Relaxed structures from a DFT study of interstitial Cu at the prismatic stacking fault on (11-20) in ZnO (P63mc)

They can include metastable forms and reference structures, such as a clean host or a free molecule. Learned potentials proposed many of the starting structures, and made any amorphous part.

A guest at one site (CuO120Zn120, charge +1), relaxed in r2SCAN:
241
Lattice="10.4233 0 0 0 11.2085 0 -2.6058 0 24.4823" pbc="T T T"
Zn 0.021 0.939 0.685
O 3.254 0.937 0.693
Zn 5.231 0.938 0.685
O 8.466 0.937 0.687
O 0.65 4.679 0.687
Zn 2.626 4.676 0.684
O 5.859 4.676 0.691
Zn 7.836 4.677 0.671
Zn 0.021 6.545 0.68
O 3.254 6.543 0.689
Zn 5.23 6.543 0.68
O 8.467 6.542 0.677
O 0.648 10.282 0.684
Zn 2.626 10.279 0.682
O 5.859 10.279 0.688
Zn 7.836 10.28 0.674
O 0.644 1.877 2.307
Zn 2.622 1.874 2.299
O 5.855 1.873 2.311
Zn 7.832 1.876 2.289
Zn 0.017 3.744 2.294
O 3.25 3.741 2.308
Zn 5.225 3.74 2.297
O 8.463 3.74 2.29
O 0.643 7.483 2.301
Zn 2.621 7.48 2.296
O 5.853 7.478 2.305
Zn 7.83 7.485 2.275
Zn 0.016 9.349 2.293
O 3.248 9.347 2.308
Zn 5.224 9.345 2.296
O 8.46 9.349 2.3
Zn 0.011 0.946 3.914
O 3.242 0.942 3.929
Zn 5.218 0.937 3.914
O 8.455 0.948 3.921
O 0.637 4.683 3.917
Zn 2.614 4.679 3.91
O 5.848 4.672 3.93
Zn 7.824 4.687 3.879
Zn 0.013 6.549 3.908
O 3.241 6.546 3.924
Zn 5.216 6.539 3.907
O 8.457 6.55 3.9
O 0.635 10.288 3.918
Zn 2.612 10.283 3.911
O 5.846 10.278 3.927
Zn 7.823 10.294 3.895
O 0.626 1.885 5.544
Zn 2.604 1.879 5.53
Zn 7.819 1.892 5.511
O 3.233 3.744 5.539
Zn 5.204 3.727 5.526
Zn 0.009 3.755 5.525
O 8.451 3.755 5.508
O 0.627 7.488 5.536
Zn 2.603 7.483 5.527
O 5.842 7.47 5.541
Zn 7.817 7.512 5.474
O 3.232 9.35 5.542
Zn 5.205 9.336 5.524
Zn -0.001 9.353 5.521
O 8.441 9.374 5.537
O 5.843 1.861 5.554
Zn 7.775 4.727 7.047
Zn 0.022 0.939 7.147
Zn 5.181 0.91 7.139
O 0.641 4.695 7.145
Zn 2.621 4.687 7.146
Zn 5.196 6.527 7.133
O 8.454 6.597 7.113
O 0.62 10.282 7.147
Zn 2.594 10.281 7.143
Zn 7.78 10.323 7.112
O 3.211 0.945 7.165
O 8.459 0.96 7.15
O 5.817 4.656 7.172
Zn 0.02 6.562 7.154
O 3.229 6.559 7.158
O 5.814 10.248 7.173
Zn 7.822 1.844 8.72
O 8.45 3.776 8.686
Zn 7.788 7.603 8.662
O 5.86 1.811 8.77
O 0.605 1.88 8.79
Zn 2.594 1.877 8.787
O 3.254 3.737 8.766
Zn 5.23 3.696 8.791
Zn 0.046 3.759 8.758
O 5.837 7.439 8.785
O 0.658 7.517 8.775
Zn 2.643 7.472 8.8
Zn 5.168 9.317 8.79
Zn 0.005 9.381 8.777
O 3.205 9.363 8.792
O 8.435 9.45 8.767
Cu 8.416 5.384 9.594
Zn 5.224 0.944 10.376
O 3.256 1.008 10.387
O 0.669 4.638 10.378
Zn 2.641 4.608 10.376
O 3.323 6.549 10.37
Zn 5.302 6.464 10.368
Zn 0.127 6.679 10.42
O 5.848 10.161 10.408
O 0.57 10.344 10.356
Zn 2.554 10.291 10.356
Zn -0.038 1.135 10.453
O 5.928 4.348 10.496
O 8.543 7.005 10.466
Zn 7.755 9.877 10.487
O 8.424 1.68 10.608
Zn 7.663 3.49 10.889
O 5.86 6.519 12.236
Zn 7.822 6.456 12.235
O 3.192 10.212 12.23
O 8.473 10.244 12.202
Zn 7.777 0.9 12.334
O 0.647 1.033 12.276
Zn 2.623 0.987 12.264
O 5.822 0.97 12.255
Zn 0.054 4.638 12.252
O 3.231 4.581 12.26
Zn 5.179 4.591 12.318
O 8.486 4.551 12.304
O 0.699 6.594 12.267
Zn 2.675 6.553 12.253
Zn 5.148 10.231 12.271
Zn 0.056 10.282 12.251
O 8.442 7.431 13.814
Zn -0.006 7.477 13.845
O 3.26 7.462 13.845
Zn 5.235 7.461 13.83
Zn 2.588 9.314 13.846
O 5.855 9.334 13.824
Zn 7.83 9.298 13.833
O 0.607 9.353 13.835
O 8.439 1.833 13.897
Zn -0.011 1.889 13.888
O 3.235 1.853 13.869
Zn 5.205 1.86 13.879
Zn 2.592 3.713 13.879
O 5.864 3.715 13.893
O 0.62 3.753 13.869
Zn 7.838 3.705 13.963
O 8.444 10.242 15.441
O 0.629 0.934 15.482
Zn 2.604 0.907 15.491
O 5.837 0.913 15.479
Zn 7.81 0.896 15.52
Zn 0.016 4.695 15.502
O 3.239 4.663 15.474
Zn 5.213 4.676 15.503
O 8.464 4.677 15.521
Zn 2.615 6.53 15.472
O 5.848 6.538 15.455
Zn 7.824 6.537 15.476
O 0.638 6.559 15.462
Zn -0.002 10.281 15.481
O 3.234 10.251 15.451
Zn 5.211 10.256 15.467
Zn 0.012 1.871 17.107
O 3.243 1.858 17.085
Zn 5.219 1.86 17.1
O 8.456 1.859 17.099
O 0.643 3.736 17.094
Zn 2.62 3.727 17.102
O 5.851 3.726 17.095
Zn 7.827 3.725 17.13
Zn 0.014 7.477 17.095
O 3.247 7.465 17.078
Zn 5.223 7.466 17.086
O 8.46 7.469 17.08
O 0.639 9.344 17.079
Zn 2.617 9.331 17.09
O 5.85 9.333 17.074
Zn 7.827 9.331 17.089
O 0.645 0.932 18.71
Zn 2.622 0.928 18.714
O 5.856 0.926 18.707
Zn 7.832 0.927 18.725
O -1.957 4.672 18.721
Zn 0.02 4.672 18.718
O 3.252 4.668 18.706
Zn 5.228 4.668 18.717
O 0.647 6.539 18.7
Zn 2.624 6.535 18.706
O 5.858 6.534 18.695
Zn 7.836 6.537 18.707
O -1.961 10.27 18.693
Zn 0.018 10.274 18.707
O 3.25 10.27 18.695
Zn 5.228 10.268 18.701
O -1.956 1.868 20.326
Zn 0.022 1.869 20.33
O 3.255 1.867 20.321
Zn 5.232 1.865 20.325
O 0.651 3.735 20.326
Zn 2.627 3.734 20.328
O 5.861 3.731 20.323
Zn 7.838 3.734 20.337
O -1.956 7.474 20.316
Zn 0.021 7.473 20.322
O 3.256 7.473 20.315
Zn 5.233 7.471 20.316
O 0.649 9.34 20.317
Zn 2.627 9.339 20.32
O 5.861 9.338 20.313
Zn 7.839 9.34 20.32
O 0.652 0.933 21.942
Zn 2.629 0.934 21.941
O 5.863 0.931 21.938
Zn 7.84 0.934 21.944
O -1.953 4.676 21.943
Zn 0.024 4.673 21.941
O 3.257 4.673 21.939
Zn 5.234 4.672 21.936
O 0.652 6.54 21.936
Zn 2.629 6.54 21.935
O 5.863 6.538 21.929
Zn 7.841 6.541 21.935
O -1.954 10.276 21.932
Zn 0.023 10.275 21.936
O 3.257 10.276 21.933
Zn 5.234 10.274 21.93
Zn 5.234 1.87 23.549
O 5.863 3.736 23.549
Zn 0.023 7.476 23.55
Zn 5.234 7.477 23.54
Zn 2.628 9.344 23.55
O 5.863 9.342 23.549
Zn 7.84 9.344 23.548
O -1.954 1.873 23.556
Zn 0.023 1.871 23.555
O 3.256 1.872 23.556
O 0.652 3.737 23.557
Zn 2.628 3.738 23.553
Zn 7.84 3.739 23.554
O -1.955 7.479 23.55
O 3.256 7.477 23.551
O 0.651 9.343 23.554

A guest at one site (CuO120Zn120, charge +1), relaxed in r2SCAN:
241
Lattice="10.4233 0 0 0 11.2085 0 -2.6058 0 24.4823" pbc="T T T"
O 0.659 4.683 0.63
Zn 0.021 0.927 0.655
O 3.258 0.931 0.68
Zn 5.234 0.931 0.676
O 8.469 0.93 0.682
Zn 2.634 4.675 0.666
O 5.865 4.673 0.681
Zn 7.839 4.673 0.668
Zn 0.026 6.544 0.667
O 3.263 6.54 0.687
Zn 5.239 6.54 0.682
O 8.472 6.537 0.689
O 0.654 10.276 0.678
Zn 2.631 10.273 0.68
O 5.864 10.275 0.69
Zn 7.84 10.272 0.68
Zn 0.011 3.726 2.201
O 0.647 1.867 2.277
Zn 2.626 1.871 2.282
O 5.856 1.865 2.303
Zn 7.83 1.863 2.285
O 3.259 3.733 2.282
Zn 5.232 3.733 2.283
O 8.461 3.729 2.293
O 0.654 7.482 2.284
Zn 2.63 7.474 2.292
O 5.864 7.472 2.308
Zn 7.841 7.471 2.297
Zn 0.018 9.34 2.281
O 3.256 9.341 2.304
Zn 5.232 9.337 2.295
O 8.465 9.339 2.307
O 0.658 4.685 3.789
Zn 0.007 0.918 3.862
O 3.238 0.938 3.913
Zn 5.215 0.926 3.901
O 8.456 0.929 3.915
Zn 2.632 4.672 3.886
O 5.857 4.674 3.906
Zn 7.822 4.682 3.885
Zn 0.032 6.55 3.892
O 3.249 6.543 3.925
Zn 5.225 6.54 3.913
O 8.475 6.535 3.924
O 0.641 10.273 3.911
Zn 2.619 10.277 3.905
O 5.848 10.271 3.925
Zn 7.823 10.268 3.911
Zn -0.051 3.734 5.307
O 5.84 1.847 5.54
O 0.615 1.854 5.512
Zn 2.61 1.88 5.511
Zn 7.809 1.857 5.512
O 3.29 3.726 5.496
Zn 5.264 3.726 5.513
O 8.427 3.734 5.534
O 0.636 7.492 5.519
Zn 2.611 7.489 5.522
O 5.865 7.469 5.538
Zn 7.839 7.462 5.53
Zn 0.001 9.339 5.508
Zn 5.212 9.327 5.525
O 8.448 9.338 5.545
O 3.237 9.357 5.54
O 0.771 4.814 6.789
Zn -0.066 0.838 7.073
Zn 5.177 0.898 7.119
Zn 2.761 4.751 7.072
Zn -0.011 6.561 7.128
Zn 7.788 10.248 7.147
O 3.199 0.941 7.15
O 8.409 0.922 7.154
O 5.856 4.658 7.16
Zn 7.846 4.66 7.166
Zn 5.266 6.546 7.157
O 8.443 6.531 7.179
O 3.29 6.609 7.158
O 0.618 10.236 7.169
Zn 2.599 10.271 7.151
O 5.82 10.252 7.164
Cu 0.727 3.271 7.708
O 0.611 1.789 8.809
O 5.758 1.834 8.77
Zn 7.706 1.788 8.762
Zn 2.697 1.861 8.801
Zn 5.213 3.731 8.773
O 3.222 3.768 8.759
O 0.621 7.415 8.785
Zn 2.601 7.48 8.782
O 5.846 7.466 8.802
Zn 7.818 7.485 8.796
Zn 0.001 9.287 8.788
Zn 5.204 9.331 8.795
O 3.227 9.351 8.782
O 8.45 9.357 8.786
O 8.256 3.707 8.882
Zn -0.478 3.427 9.666
Zn 0.022 0.809 10.417
O 3.231 0.975 10.404
Zn 5.203 0.959 10.403
O 8.501 1.052 10.379
Zn 2.634 4.623 10.391
O 5.732 4.625 10.405
Zn 0.004 6.569 10.407
O 3.204 6.6 10.395
Zn 5.17 6.607 10.397
O 8.455 6.601 10.399
O 0.656 10.134 10.411
Zn 2.636 10.201 10.406
O 5.866 10.219 10.388
Zn 7.828 10.227 10.393
Zn 7.652 4.73 10.453
O 0.651 4.571 10.563
O 5.87 1 12.248
O 5.855 6.618 12.249
O 8.475 10.227 12.241
Zn 2.623 0.948 12.29
O 0.653 0.96 12.266
Zn 7.836 0.976 12.262
O 3.218 4.629 12.272
O 8.449 4.631 12.263
Zn 5.178 4.672 12.309
Zn 2.601 6.587 12.28
Zn 7.826 6.616 12.287
O 0.627 6.657 12.27
Zn 0.022 10.197 12.305
O 3.268 10.205 12.262
Zn 5.239 10.242 12.271
Zn -0.01 4.746 12.435
Zn 0.004 1.873 13.858
O 3.243 1.861 13.862
Zn 5.218 1.883 13.853
O 8.453 1.87 13.85
O 0.631 3.738 13.922
Zn 2.606 3.724 13.875
Zn 7.808 3.732 13.866
O 5.836 3.754 13.864
Zn -0.001 7.507 13.906
O 3.24 7.464 13.869
Zn 5.214 7.493 13.865
O 8.45 7.487 13.874
Zn 2.627 9.333 13.875
O 0.651 9.355 13.899
O 5.851 9.357 13.864
Zn 7.821 9.355 13.861
Zn 2.612 0.929 15.493
Zn 7.823 0.937 15.482
O 0.638 0.95 15.477
O 5.849 0.951 15.467
Zn -0.005 4.683 15.539
O 3.24 4.665 15.482
Zn 5.212 4.687 15.497
O 8.446 4.673 15.473
O 0.634 6.542 15.489
Zn 2.611 6.527 15.496
Zn 7.815 6.536 15.495
O 5.843 6.551 15.472
Zn 0.006 10.301 15.512
O 3.247 10.276 15.481
Zn 5.22 10.296 15.492
O 8.456 10.282 15.471
Zn 0.015 1.874 17.104
O 3.25 1.87 17.091
Zn 5.226 1.876 17.096
O 8.461 1.874 17.083
O 0.646 3.736 17.117
Zn 2.622 3.735 17.108
O 5.853 3.742 17.091
Zn 7.827 3.737 17.098
Zn 0.014 7.483 17.112
O 3.248 7.475 17.092
Zn 5.224 7.484 17.1
O 8.461 7.48 17.087
O 0.645 9.346 17.099
Zn 2.622 9.341 17.103
O 5.856 9.348 17.087
Zn 7.832 9.345 17.095
O 0.65 0.934 18.707
Zn 2.627 0.935 18.713
O 5.861 0.937 18.701
Zn 7.837 0.936 18.704
O -1.957 4.679 18.698
Zn 0.018 4.679 18.729
O 3.256 4.677 18.71
Zn 5.231 4.678 18.713
O 0.65 6.542 18.713
Zn 2.627 6.541 18.716
O 5.86 6.544 18.704
Zn 7.836 6.544 18.71
O -1.956 10.28 18.701
Zn 0.02 10.279 18.721
O 3.257 10.278 18.709
Zn 5.233 10.28 18.712
O -1.952 1.873 20.312
Zn 0.025 1.871 20.324
O 3.26 1.872 20.322
Zn 5.236 1.87 20.32
O 0.656 3.734 20.327
Zn 2.632 3.737 20.325
O 5.864 3.736 20.318
Zn 7.84 3.737 20.31
O -1.952 7.48 20.316
Zn 0.025 7.478 20.33
O 3.26 7.477 20.324
Zn 5.236 7.477 20.324
O 0.655 9.341 20.325
Zn 2.632 9.343 20.327
O 5.865 9.342 20.32
Zn 7.842 9.344 20.319
O 0.656 0.932 21.934
Zn 2.632 0.934 21.935
O 5.867 0.933 21.932
Zn 7.843 0.934 21.923
O -1.948 4.679 21.914
Zn 0.028 4.675 21.936
O 3.262 4.675 21.936
Zn 5.237 4.674 21.931
O 0.657 6.539 21.939
Zn 2.634 6.541 21.939
O 5.868 6.539 21.936
Zn 7.844 6.542 21.929
O -1.95 10.279 21.931
Zn 0.027 10.276 21.939
O 3.262 10.278 21.94
Zn 5.238 10.276 21.936
O -1.95 1.871 23.538
Zn 0.027 1.869 23.544
Zn 5.236 1.867 23.544
O 0.659 3.733 23.545
Zn 2.634 3.736 23.544
O 5.865 3.733 23.545
Zn 7.841 3.734 23.511
O -1.948 7.48 23.542
Zn 5.239 7.473 23.549
Zn 7.844 9.342 23.541
O 3.261 1.869 23.553
Zn 0.028 7.475 23.55
O 3.263 7.476 23.555
O 0.657 9.34 23.554
Zn 2.633 9.341 23.55
O 5.867 9.339 23.553

A guest at one site (CuO120Zn120, charge +1), relaxed in r2SCAN:
241
Lattice="10.4233 0 0 0 11.2085 0 -2.6058 0 24.4823" pbc="T T T"
Zn -0.02 0.921 0.648
O 0.632 4.699 0.581
O 3.217 0.932 0.684
Zn 5.195 0.929 0.673
O 8.43 0.938 0.693
Zn 2.608 4.682 0.655
O 5.826 4.666 0.691
Zn 7.798 4.673 0.661
O 3.23 6.543 0.688
Zn 5.206 6.539 0.68
O 8.431 6.535 0.692
Zn -0.017 6.557 0.651
O 0.62 10.277 0.688
Zn 2.599 10.27 0.678
O 5.828 10.275 0.694
Zn 7.802 10.277 0.679
Zn -0.016 3.726 2.094
O 0.585 1.863 2.299
Zn 2.571 1.862 2.278
O 5.812 1.867 2.307
Zn 7.782 1.865 2.293
O 3.177 3.731 2.294
Zn 5.146 3.719 2.268
O 8.433 3.736 2.315
O 0.607 7.473 2.283
Zn 2.584 7.47 2.29
O 5.821 7.469 2.312
Zn 7.796 7.485 2.29
Zn -0.02 9.33 2.278
O 3.217 9.335 2.304
Zn 5.194 9.336 2.296
O 8.428 9.347 2.31
O 0.614 4.688 3.739
Zn -0.044 0.839 3.844
Zn 7.641 4.745 3.817
O 3.193 0.921 3.898
Zn 5.176 0.91 3.897
O 8.417 0.937 3.93
Zn 2.599 4.661 3.929
O 5.714 4.677 3.901
O 3.175 6.541 3.929
O 8.422 6.533 3.916
Zn -0.023 6.565 3.895
Zn 5.146 6.569 3.922
O 0.608 10.23 3.929
Zn 2.59 10.249 3.919
O 5.815 10.263 3.929
Zn 7.788 10.256 3.927
Zn -0.453 3.603 4.81
O 0.589 1.796 5.514
Zn 2.685 1.844 5.521
O 5.743 1.834 5.549
O 8.221 3.709 5.459
O 0.603 7.427 5.548
O 5.834 7.465 5.534
Zn 7.808 7.463 5.545
O 3.208 9.344 5.549
Zn 5.187 9.328 5.548
O 8.428 9.335 5.549
Zn 7.699 1.785 5.559
Zn 5.207 3.733 5.552
O 3.213 3.755 5.568
Zn 2.586 7.475 5.556
Zn -0.02 9.301 5.552
Cu 0.759 3.219 6.679
Zn -0.082 0.812 7.224
O 3.193 0.934 7.171
Zn 5.173 0.895 7.193
O 8.395 0.916 7.165
Zn 2.763 4.749 7.249
O 5.835 4.655 7.17
Zn 7.819 4.663 7.168
Zn -0.009 6.548 7.197
Zn 5.256 6.546 7.174
O 8.444 6.522 7.158
O 3.281 6.608 7.175
O 0.613 10.219 7.173
O 5.811 10.246 7.17
Zn 7.778 10.239 7.177
Zn 2.593 10.264 7.179
O 0.771 4.796 7.543
O 0.62 1.841 8.789
O 5.842 1.835 8.782
Zn 2.614 1.875 8.82
Zn 7.807 1.852 8.816
O 3.293 3.722 8.83
Zn 5.263 3.714 8.825
O 8.423 3.733 8.795
O 0.643 7.471 8.814
Zn 2.615 7.488 8.825
O 5.874 7.459 8.796
Zn 7.847 7.462 8.814
Zn 0.002 9.317 8.839
Zn 5.217 9.317 8.82
O 8.452 9.34 8.787
O 3.243 9.355 8.794
Zn -0.066 3.715 9.041
Zn 0.033 0.947 10.421
O 3.266 0.989 10.398
Zn 5.234 0.96 10.403
O 8.49 0.986 10.392
Zn 2.665 4.618 10.427
O 5.883 4.613 10.409
Zn 7.838 4.644 10.421
Zn 0.064 6.566 10.425
O 3.276 6.589 10.398
Zn 5.244 6.574 10.4
O 8.513 6.582 10.394
O 0.669 10.211 10.408
Zn 2.64 10.235 10.407
O 5.878 10.211 10.396
Zn 7.845 10.229 10.401
O 0.7 4.592 10.526
O 0.676 0.99 12.272
Zn 2.646 0.964 12.282
O 5.888 0.994 12.256
Zn 7.856 0.962 12.274
O 3.298 4.624 12.287
O 8.491 4.622 12.276
Zn 5.263 4.652 12.292
O 0.683 6.627 12.286
Zn 2.652 6.576 12.283
O 5.897 6.611 12.257
Zn 7.867 6.585 12.274
Zn 0.04 10.236 12.289
O 3.283 10.215 12.263
Zn 5.253 10.241 12.277
O 8.494 10.212 12.256
Zn 0.033 4.676 12.365
Zn 0.028 1.88 13.867
O 3.266 1.861 13.869
Zn 5.24 1.879 13.856
O 8.476 1.86 13.862
O 0.667 3.74 13.913
Zn 2.64 3.728 13.872
O 5.872 3.744 13.876
Zn 7.843 3.724 13.868
Zn 0.027 7.501 13.884
O 3.27 7.471 13.874
Zn 5.243 7.487 13.859
O 8.477 7.473 13.87
Zn 2.637 9.334 13.865
Zn 7.843 9.337 13.861
O 0.663 9.36 13.882
O 5.871 9.354 13.87
O 0.652 0.945 15.485
Zn 2.626 0.927 15.488
O 5.863 0.944 15.476
Zn 7.837 0.927 15.483
Zn 0.02 4.689 15.516
O 3.26 4.67 15.489
Zn 5.232 4.686 15.491
O 8.47 4.67 15.479
O 0.654 6.55 15.49
Zn 2.629 6.532 15.489
O 5.864 6.548 15.478
Zn 7.837 6.532 15.484
Zn 0.02 10.294 15.497
O 3.258 10.273 15.482
Zn 5.232 10.29 15.487
O 8.469 10.274 15.477
Zn 0.022 1.876 17.098
O 3.257 1.869 17.095
Zn 5.233 1.874 17.092
O 8.468 1.87 17.089
O 0.654 3.738 17.11
Zn 2.629 3.735 17.1
O 5.862 3.739 17.095
Zn 7.837 3.734 17.088
Zn 0.022 7.483 17.103
O 3.258 7.476 17.097
Zn 5.233 7.48 17.093
O 8.469 7.477 17.089
O 0.652 9.346 17.099
Zn 2.628 9.341 17.097
O 5.862 9.345 17.094
Zn 7.838 9.341 17.092
O 0.649 0.935 18.711
Zn 2.625 0.934 18.707
O 5.86 0.936 18.708
Zn 7.836 0.934 18.699
O -1.956 4.679 18.695
Zn 0.02 4.679 18.714
O 3.255 4.676 18.714
Zn 5.23 4.677 18.705
O 0.65 6.542 18.714
Zn 2.626 6.541 18.709
O 5.86 6.542 18.709
Zn 7.836 6.543 18.7
O -1.957 10.279 18.706
Zn 0.019 10.28 18.711
O 3.255 10.278 18.713
Zn 5.23 10.278 18.707
O -1.962 1.873 20.317
Zn 0.015 1.872 20.317
O 3.249 1.871 20.327
Zn 5.225 1.869 20.316
O 0.647 3.735 20.325
Zn 2.622 3.736 20.318
O 5.854 3.735 20.323
Zn 7.829 3.736 20.291
O -1.961 7.482 20.316
Zn 0.015 7.478 20.321
O 3.251 7.477 20.328
Zn 5.227 7.477 20.318
O 0.645 9.342 20.327
Zn 2.621 9.342 20.32
O 5.855 9.342 20.327
Zn 7.831 9.345 20.313
O 0.636 0.933 21.938
Zn 2.612 0.933 21.929
O 5.848 0.934 21.94
Zn 7.824 0.933 21.917
O -1.964 4.683 21.899
Zn 0.012 4.676 21.924
O 3.243 4.676 21.94
Zn 5.217 4.676 21.923
O 0.639 6.541 21.941
Zn 2.614 6.542 21.932
O 5.85 6.539 21.942
Zn 7.827 6.546 21.918
O -1.968 10.281 21.936
Zn 0.009 10.277 21.932
O 3.243 10.277 21.944
Zn 5.218 10.276 21.932
O -1.98 1.871 23.546
Zn 0 1.87 23.537
Zn 5.204 1.865 23.541
O 0.633 3.733 23.545
Zn 2.608 3.734 23.536
Zn 7.808 3.73 23.469
O -1.975 7.487 23.539
Zn 0.002 7.477 23.543
Zn 5.211 7.477 23.543
Zn 2.606 9.34 23.546
Zn 7.816 9.347 23.536
O 3.23 1.867 23.558
O 5.835 3.732 23.551
O 3.236 7.474 23.56
O 0.63 9.342 23.556
O 5.84 9.343 23.561

A guest at one site (CuO120Zn120, charge +1), relaxed in r2SCAN:
241
Lattice="10.4233 0 0 0 11.2085 0 -2.6058 0 24.4823" pbc="T T T"
Zn 0.006 0.933 0.656
O 3.243 0.932 0.67
Zn 5.22 0.933 0.666
O 8.454 0.935 0.684
O 0.637 4.678 0.665
Zn 2.614 4.675 0.664
O 5.847 4.672 0.683
Zn 7.822 4.674 0.668
Zn 0.005 6.542 0.663
O 3.244 6.537 0.682
Zn 5.221 6.539 0.673
O 8.453 6.539 0.687
O 0.639 10.28 0.679
Zn 2.616 10.274 0.668
O 5.849 10.277 0.686
Zn 7.824 10.277 0.674
Zn -0.005 3.736 2.249
O 0.624 1.872 2.29
Zn 2.601 1.873 2.259
O 5.842 1.874 2.293
Zn 7.816 1.873 2.282
O 3.225 3.737 2.297
Zn 5.202 3.735 2.28
O 8.444 3.741 2.303
O 0.631 7.479 2.288
Zn 2.608 7.472 2.282
O 5.84 7.472 2.303
Zn 7.815 7.478 2.288
Zn -0.002 9.34 2.274
O 3.237 9.337 2.293
Zn 5.214 9.338 2.287
O 8.447 9.343 2.304
Zn -0.024 0.907 3.858
O 3.242 0.916 3.87
Zn 5.226 0.922 3.886
O 8.43 0.939 3.921
O 0.625 4.689 3.872
Zn 2.607 4.682 3.898
O 5.807 4.675 3.912
Zn 7.771 4.693 3.878
O 3.219 6.549 3.922
O 8.438 6.542 3.921
Zn -0.011 6.562 3.888
Zn 5.196 6.55 3.909
O 0.618 10.265 3.914
Zn 2.596 10.26 3.894
O 5.836 10.266 3.92
Zn 7.811 10.27 3.911
Zn -0.134 3.814 5.39
O 0.601 1.834 5.506
Zn 2.692 1.836 5.458
O 5.797 1.862 5.534
Zn 7.773 1.863 5.52
O 3.217 3.75 5.536
Zn 5.209 3.742 5.528
O 8.37 3.748 5.532
O 0.615 7.459 5.532
Zn 2.593 7.497 5.522
O 5.83 7.476 5.535
Zn 7.804 7.479 5.528
Zn -0.015 9.319 5.513
Zn 5.191 9.339 5.527
O 8.434 9.348 5.545
O 3.215 9.362 5.536
Zn -0.136 0.762 7.147
O 3.212 0.949 7.158
Zn 5.202 0.918 7.156
O 8.37 0.933 7.158
Cu 1.176 2.814 7.153
O 0.603 4.708 7.157
O 5.802 4.674 7.159
Zn 7.776 4.7 7.156
Zn 2.687 4.771 7.154
Zn -0.031 6.583 7.16
O 3.24 6.609 7.162
Zn 5.222 6.562 7.159
O 8.424 6.553 7.162
O 0.62 10.212 7.161
Zn 7.764 10.247 7.159
Zn 2.6 10.28 7.16
O 5.801 10.258 7.162
O 0.612 1.825 8.807
O 5.812 1.857 8.779
Zn 7.786 1.865 8.807
Zn 5.217 3.735 8.796
O 3.229 3.756 8.777
O 8.383 3.751 8.784
O 0.629 7.454 8.789
Zn 2.604 7.501 8.812
O 5.842 7.471 8.787
Zn 7.815 7.485 8.805
Zn -0.004 9.316 8.82
Zn 5.202 9.335 8.808
O 3.228 9.367 8.785
O 8.446 9.355 8.776
Zn 2.691 1.846 8.861
Zn -0.126 3.789 8.947
Zn 0.006 0.938 10.427
O 3.283 0.974 10.426
Zn 5.258 0.962 10.406
O 8.469 0.995 10.385
O 0.671 4.629 10.426
Zn 2.642 4.647 10.396
O 5.839 4.617 10.391
Zn 7.794 4.655 10.411
Zn 0.021 6.603 10.415
O 3.256 6.609 10.392
Zn 5.226 6.589 10.396
O 8.475 6.598 10.388
O 0.657 10.202 10.4
Zn 2.629 10.221 10.412
O 5.872 10.21 10.393
Zn 7.839 10.229 10.394
O 8.487 10.211 12.25
Zn 2.637 0.946 12.3
O 0.669 0.981 12.268
O 5.883 0.986 12.262
Zn 7.85 0.958 12.276
O 3.263 4.619 12.257
Zn 5.231 4.65 12.28
O 8.478 4.616 12.252
Zn 0.021 4.665 12.304
O 0.662 6.615 12.265
Zn 2.634 6.578 12.277
O 5.876 6.604 12.251
Zn 7.846 6.582 12.273
Zn 0.033 10.226 12.286
O 3.272 10.2 12.265
Zn 5.242 10.235 12.274
Zn 0.019 1.88 13.862
O 3.258 1.862 13.869
Zn 5.233 1.88 13.858
O 8.468 1.862 13.858
O 0.649 3.745 13.869
Zn 2.624 3.726 13.858
O 5.859 3.747 13.859
Zn 7.833 3.727 13.854
Zn 0.016 7.487 13.874
O 3.258 7.461 13.868
Zn 5.232 7.483 13.859
O 8.466 7.467 13.863
O 0.653 9.347 13.875
Zn 2.628 9.324 13.872
O 5.863 9.348 13.865
Zn 7.836 9.334 13.857
O 0.647 0.943 15.475
Zn 2.622 0.925 15.491
O 5.859 0.943 15.472
Zn 7.833 0.926 15.482
Zn 0.013 4.68 15.492
O 3.252 4.662 15.473
Zn 5.226 4.681 15.484
O 8.462 4.664 15.468
O 0.646 6.542 15.478
Zn 2.621 6.524 15.489
O 5.857 6.544 15.472
Zn 7.831 6.527 15.484
Zn 0.015 10.291 15.492
O 3.254 10.271 15.478
Zn 5.228 10.288 15.486
O 8.464 10.271 15.47
Zn 0.02 1.873 17.094
O 3.256 1.868 17.091
Zn 5.233 1.873 17.093
O 8.467 1.869 17.085
O 0.65 3.738 17.091
Zn 2.627 3.733 17.094
O 5.861 3.739 17.087
Zn 7.837 3.734 17.089
Zn 0.02 7.478 17.096
O 3.255 7.472 17.089
Zn 5.232 7.477 17.092
O 8.467 7.473 17.085
O 0.65 9.342 17.09
Zn 2.627 9.337 17.097
O 5.861 9.343 17.088
Zn 7.838 9.338 17.09
O 0.651 0.933 18.703
Zn 2.628 0.933 18.707
O 5.863 0.934 18.703
Zn 7.839 0.933 18.702
O -1.955 4.674 18.698
Zn 0.022 4.674 18.706
O 3.257 4.673 18.704
Zn 5.233 4.674 18.704
O 0.651 6.539 18.705
Zn 2.628 6.538 18.707
O 5.862 6.539 18.703
Zn 7.839 6.539 18.703
O -1.955 10.277 18.701
Zn 0.022 10.277 18.707
O 3.257 10.276 18.706
Zn 5.234 10.277 18.706
O -1.955 1.872 20.314
Zn 0.022 1.871 20.313
O 3.257 1.871 20.319
Zn 5.233 1.87 20.316
O 0.651 3.735 20.318
Zn 2.628 3.737 20.316
O 5.862 3.736 20.318
Zn 7.838 3.737 20.31
O -1.955 7.477 20.316
Zn 0.022 7.474 20.317
O 3.257 7.475 20.32
Zn 5.234 7.474 20.317
O 0.651 9.339 20.319
Zn 2.628 9.34 20.319
O 5.862 9.34 20.32
Zn 7.839 9.342 20.314
O 0.649 0.932 21.929
Zn 2.626 0.934 21.927
O 5.86 0.933 21.934
Zn 7.836 0.935 21.922
O -1.957 4.676 21.926
Zn 0.02 4.673 21.926
O 3.254 4.674 21.934
Zn 5.23 4.673 21.927
O 0.649 6.538 21.934
Zn 2.625 6.54 21.93
O 5.86 6.538 21.936
Zn 7.836 6.541 21.925
O -1.957 10.279 21.932
Zn 0.02 10.275 21.927
O 3.255 10.277 21.936
Zn 5.231 10.276 21.93
O -1.962 1.874 23.542
Zn 0.015 1.871 23.53
O 3.25 1.872 23.548
Zn 5.225 1.87 23.539
O 0.644 3.735 23.547
Zn 2.621 3.737 23.539
Zn 7.83 3.738 23.526
O -1.962 7.478 23.545
Zn 0.015 7.474 23.54
Zn 5.226 7.475 23.542
O 0.645 9.339 23.547
Zn 2.621 9.341 23.542
Zn 7.832 9.342 23.537
O 5.854 3.736 23.55
O 3.25 7.475 23.552
O 5.855 9.341 23.553
